Relaxed structures from a DFT study of these cases:
- the etch step (*Ge)(*GeH)(*Si)SiH + F2(g) → (*GeH)(*Si)SiHF + *GeF (F2 breaking the Si-Ge back bond) on Si0.5Ge0.5(100)-(2×1), with one H on each dimer atom
- the etch step F2(g) → F (on the site's neighbour Ge) + F (on the site's neighbour Ge), with the surface's Ge-Ge parted (the first reaction of F2 near the Si-Ge back bond of (*Ge)(*GeH)(*Si)SiH) on Si0.5Ge0.5(100)-(2×1), with one H on each dimer atom

They can include metastable forms, forms that only their symmetry keeps from distorting, and reference structures, such as a clean host or a free molecule. Many lattices were held, and may come from another functional. Learned potentials proposed many of the starting structures, and made any amorphous part.

A slab (2 F, 28 Ge, 24 H and 28 Si atoms), relaxed in r2SCAN+rVV10 with the first 32 atoms held:
82
Lattice="11.0667 0 0 0 11.0667 0 0 0 25" pbc="T T F"
H 3.598 0.842 6.015
H 9.121 0.841 6.005
H 4.704 1.916 6.021
H 10.257 1.954 6.036
H 0.807 3.582 6.037
H 6.372 3.599 6.016
H 1.93 4.685 6.029
H 7.483 4.721 6.046
H 9.133 6.326 6.044
H 3.584 6.371 6
H 4.724 7.489 6.036
H 10.237 7.505 6.044
H 0.831 9.102 6.049
H 6.342 9.119 6.042
H 1.928 10.234 6.016
H 7.467 10.225 6.018
Ge 2.767 0 6.959
Ge 8.3 0 6.959
Si 0 2.767 6.959
Ge 5.533 2.767 6.959
Ge 2.767 5.533 6.959
Si 8.3 5.533 6.959
Si 0 8.3 6.959
Si 5.533 8.3 6.959
Si 1.383 1.383 8.343
Ge 6.917 1.383 8.343
Si 4.15 4.15 8.343
Ge 9.683 4.15 8.343
Si 1.383 6.917 8.343
Si 6.917 6.917 8.343
Ge 4.15 9.683 8.343
Ge 9.683 9.683 8.343
Si 2.722 2.812 9.672
Si 0.049 5.518 9.704
Ge 5.543 5.515 9.725
Ge 2.749 8.291 9.747
Si 8.262 8.292 9.693
Si 5.553 11.047 9.718
Ge 0.004 0.047 9.767
Ge 8.316 2.747 9.793
Ge 4.122 1.395 10.988
Ge 9.652 6.88 11.01
Si 1.354 4.119 11.126
Si 6.934 4.163 11.106
Si 1.407 9.718 11.088
Si 9.712 1.408 11.216
Ge 4.168 6.917 11.195
Ge 6.911 9.666 11.169
Si 2.805 0.012 12.392
Ge 5.539 2.741 12.418
Si 8.307 5.499 12.419
Ge 11.049 8.324 12.367
Si 11.027 2.826 12.568
Ge 2.7 5.522 12.583
Si 5.551 8.278 12.619
Ge 8.357 11.062 12.628
Si 1.361 1.291 13.758
Si 7.007 6.848 13.845
Si 4.092 9.71 13.829
Ge 4.275 4.188 13.923
Ge 1.254 6.974 13.941
Si 9.782 9.608 13.921
Ge 6.883 1.428 13.979
Ge 9.496 4.113 13.995
Ge 2.813 2.648 15.085
Si 10.499 5.993 15.125
Ge 8.814 7.778 15.137
Ge 2.253 8.862 15.126
Si 0.505 10.594 15.08
Si 5.281 0.136 15.179
Si 6.043 5.187 15.192
Ge 7.461 3.233 15.522
F 3.961 1.055 15.748
H 5.796 10.603 16.433
F 5.893 2.568 16.459
H 2.362 2.972 16.524
H 5.556 5.68 16.51
H 10.886 5.687 16.535
H 0.175 11.033 16.467
H 8.374 8.164 16.567
H 2.662 8.548 16.583
H 8.349 3.065 16.768

A slab (2 F, 28 Ge, 24 H and 28 Si atoms), relaxed in r2SCAN+rVV10 with the first 32 atoms held:
82
Lattice="11.0667 0 0 0 11.0667 0 0 0 25" pbc="T T F"
H 3.598 0.842 6.015
H 9.121 0.841 6.005
H 4.704 1.916 6.021
H 10.257 1.954 6.036
H 0.807 3.582 6.037
H 6.372 3.599 6.016
H 1.93 4.685 6.029
H 7.483 4.721 6.046
H 9.133 6.326 6.044
H 3.584 6.371 6
H 4.724 7.489 6.036
H 10.237 7.505 6.044
H 0.831 9.102 6.049
H 6.342 9.119 6.042
H 1.928 10.234 6.016
H 7.467 10.225 6.018
Ge 2.767 0 6.959
Ge 8.3 0 6.959
Si 0 2.767 6.959
Ge 5.533 2.767 6.959
Ge 2.767 5.533 6.959
Si 8.3 5.533 6.959
Si 0 8.3 6.959
Si 5.533 8.3 6.959
Si 1.383 1.383 8.343
Ge 6.917 1.383 8.343
Si 4.15 4.15 8.343
Ge 9.683 4.15 8.343
Si 1.383 6.917 8.343
Si 6.917 6.917 8.343
Ge 4.15 9.683 8.343
Ge 9.683 9.683 8.343
Si 2.743 2.788 9.667
Si 0.054 5.508 9.707
Ge 5.545 5.525 9.718
Si 8.246 8.31 9.693
Si 5.544 11.063 9.734
Ge -0.001 0.044 9.758
Ge 8.328 2.74 9.801
Ge 2.756 8.271 9.752
Ge 4.143 1.423 11.041
Ge 9.663 6.899 10.989
Si 1.399 4.124 11.11
Si 6.89 4.129 11.087
Si 1.398 9.706 11.061
Si 9.721 1.397 11.235
Ge 4.179 6.904 11.226
Ge 6.906 9.687 11.192
Si 8.239 5.522 12.357
Ge 11.028 8.342 12.363
Si 2.777 11.05 12.361
Ge 5.412 2.921 12.501
Si 0.095 2.732 12.563
Ge 2.748 5.462 12.612
Ge 8.339 0.028 12.677
Si 5.542 8.301 12.654
Ge 9.772 4.321 13.723
Si 1.486 1.266 13.848
Si 4.086 9.768 13.835
Ge 6.806 1.524 13.944
Si 6.989 6.83 13.859
Ge 1.284 6.984 13.892
Si 9.775 9.613 13.944
Ge 3.894 4.324 14.492
Si 5.008 0.428 15.136
Ge 8.794 7.773 15.147
Ge 2.268 8.861 15.142
Si 0.515 10.582 15.093
Si 10.531 6.058 15.174
Ge 3.244 2.092 15.275
Si 5.983 5.238 15.269
Ge 7.278 3.231 15.677
F 2.788 5.214 15.683
H 8.61 3.302 16.456
H 10.908 5.61 16.54
H 0.164 11.01 16.478
H 5.385 11 16.486
H 5.764 5.834 16.619
H 8.344 8.132 16.578
H 2.669 8.494 16.584
H 2.73 2.232 16.723
F 6.176 2.575 16.94

A slab (2 F, 28 Ge, 24 H and 28 Si atoms), relaxed in r2SCAN+rVV10 with the first 32 atoms held:
82
Lattice="11.0667 0 0 0 11.0667 0 0 0 25" pbc="T T F"
H 3.598 0.842 6.015
H 9.121 0.841 6.005
H 4.704 1.916 6.021
H 10.257 1.954 6.036
H 0.807 3.582 6.037
H 6.372 3.599 6.016
H 1.93 4.685 6.029
H 7.483 4.721 6.046
H 9.133 6.326 6.044
H 3.584 6.371 6
H 4.724 7.489 6.036
H 10.237 7.505 6.044
H 0.831 9.102 6.049
H 6.342 9.119 6.042
H 1.928 10.234 6.016
H 7.467 10.225 6.018
Ge 2.767 0 6.959
Ge 8.3 0 6.959
Si 0 2.767 6.959
Ge 5.533 2.767 6.959
Ge 2.767 5.533 6.959
Si 8.3 5.533 6.959
Si 0 8.3 6.959
Si 5.533 8.3 6.959
Si 1.383 1.383 8.343
Ge 6.917 1.383 8.343
Si 4.15 4.15 8.343
Ge 9.683 4.15 8.343
Si 1.383 6.917 8.343
Si 6.917 6.917 8.343
Ge 4.15 9.683 8.343
Ge 9.683 9.683 8.343
Si 2.731 2.801 9.665
Si 0.016 5.528 9.685
Ge 5.54 5.535 9.73
Ge 2.772 8.274 9.746
Si 8.254 8.296 9.7
Si 5.56 11.026 9.731
Ge 11.064 0.05 9.764
Ge 8.33 2.754 9.797
Ge 4.137 1.387 10.992
Ge 9.646 6.896 11.024
Si 1.418 9.71 11.044
Si 1.308 4.11 11.058
Si 6.959 4.201 11.088
Si 9.705 1.403 11.235
Ge 4.182 6.913 11.246
Ge 6.9 9.624 11.217
Ge 0.001 8.348 12.345
Ge 5.577 2.79 12.375
Si 2.797 11.043 12.36
Ge 2.61 5.507 12.497
Si 8.281 5.546 12.454
Ge 8.326 0.004 12.644
Si 0.048 2.76 12.569
Si 5.562 8.242 12.752
Ge 3.957 3.947 13.749
Si 1.466 1.269 13.801
Ge 9.683 4.219 13.893
Ge 1.295 7.005 13.912
Si 9.835 9.671 13.883
Si 4.1 9.77 13.863
Ge 6.83 1.455 13.972
Si 7.076 6.836 14.032
F 4.792 5.196 14.743
Si 4.993 0.456 15.142
Ge 8.924 7.886 15.127
Ge 2.277 8.878 15.136
Si 0.534 10.608 15.07
Ge 3.222 2.134 15.18
Si 10.572 6.075 15.152
Ge 7.937 3.187 15.276
Si 6.925 5.302 15.881
H 5.344 0.053 16.534
H 10.944 5.694 16.545
H 0.173 11.037 16.452
H 2.776 2.582 16.585
H 8.572 2.59 16.556
H 8.53 8.278 16.568
H 2.66 8.514 16.586
H 8.078 5.76 16.723
F 5.767 5.272 16.989

A slab (2 F, 28 Ge, 24 H and 28 Si atoms), relaxed in r2SCAN+rVV10 with the first 32 atoms held:
82
Lattice="11.0667 0 0 0 11.0667 0 0 0 25" pbc="T T F"
H 3.598 0.842 6.015
H 9.121 0.841 6.005
H 4.704 1.916 6.021
H 10.257 1.954 6.036
H 0.807 3.582 6.037
H 6.372 3.599 6.016
H 1.93 4.685 6.029
H 7.483 4.721 6.046
H 9.133 6.326 6.044
H 3.584 6.371 6
H 4.724 7.489 6.036
H 10.237 7.505 6.044
H 0.831 9.102 6.049
H 6.342 9.119 6.042
H 1.928 10.234 6.016
H 7.467 10.225 6.018
Ge 2.767 0 6.959
Ge 8.3 0 6.959
Si 0 2.767 6.959
Ge 5.533 2.767 6.959
Ge 2.767 5.533 6.959
Si 8.3 5.533 6.959
Si 0 8.3 6.959
Si 5.533 8.3 6.959
Si 1.383 1.383 8.343
Ge 6.917 1.383 8.343
Si 4.15 4.15 8.343
Ge 9.683 4.15 8.343
Si 1.383 6.917 8.343
Si 6.917 6.917 8.343
Ge 4.15 9.683 8.343
Ge 9.683 9.683 8.343
Si 2.736 2.803 9.667
Si 0.026 5.526 9.684
Ge 5.538 5.53 9.727
Ge 2.763 8.274 9.747
Si 8.253 8.304 9.696
Si 5.556 11.043 9.737
Ge -0.001 0.043 9.766
Ge 8.333 2.736 9.796
Ge 4.132 1.404 11.02
Ge 9.654 6.899 11.001
Si 1.325 4.108 11.064
Si 6.966 4.194 11.072
Si 1.409 9.703 11.059
Si 9.706 1.383 11.242
Ge 4.194 6.932 11.237
Ge 6.896 9.64 11.207
Ge 5.608 2.803 12.416
Si 8.289 5.55 12.407
Ge 11.046 8.338 12.361
Si 2.796 11.033 12.369
Ge 2.62 5.54 12.505
Si 0.056 2.746 12.553
Si 5.592 8.241 12.729
Ge 8.322 11.055 12.669
Ge 3.888 3.899 13.745
Si 1.429 1.229 13.799
Ge 9.706 4.23 13.834
Ge 1.284 7.011 13.932
Si 9.763 9.584 13.93
Si 4.123 9.769 13.858
Ge 6.873 1.479 14.025
Si 6.981 6.701 13.979
F 4.66 5.263 15.009
Si 10.562 6.039 15.146
Ge 8.811 7.744 15.141
Ge 2.287 8.885 15.134
Si 0.489 10.562 15.078
Si 5.006 0.462 15.151
Ge 3.186 2.088 15.197
Ge 7.983 3.294 15.251
Si 6.282 5.009 15.73
H 5.325 0.053 16.549
H 10.932 5.62 16.529
H 0.167 11.013 16.464
H 2.74 2.583 16.582
H 8.561 2.731 16.573
F 5.519 3.803 16.59
H 8.44 8.132 16.59
H 2.665 8.518 16.586
H 6.523 5.948 16.857
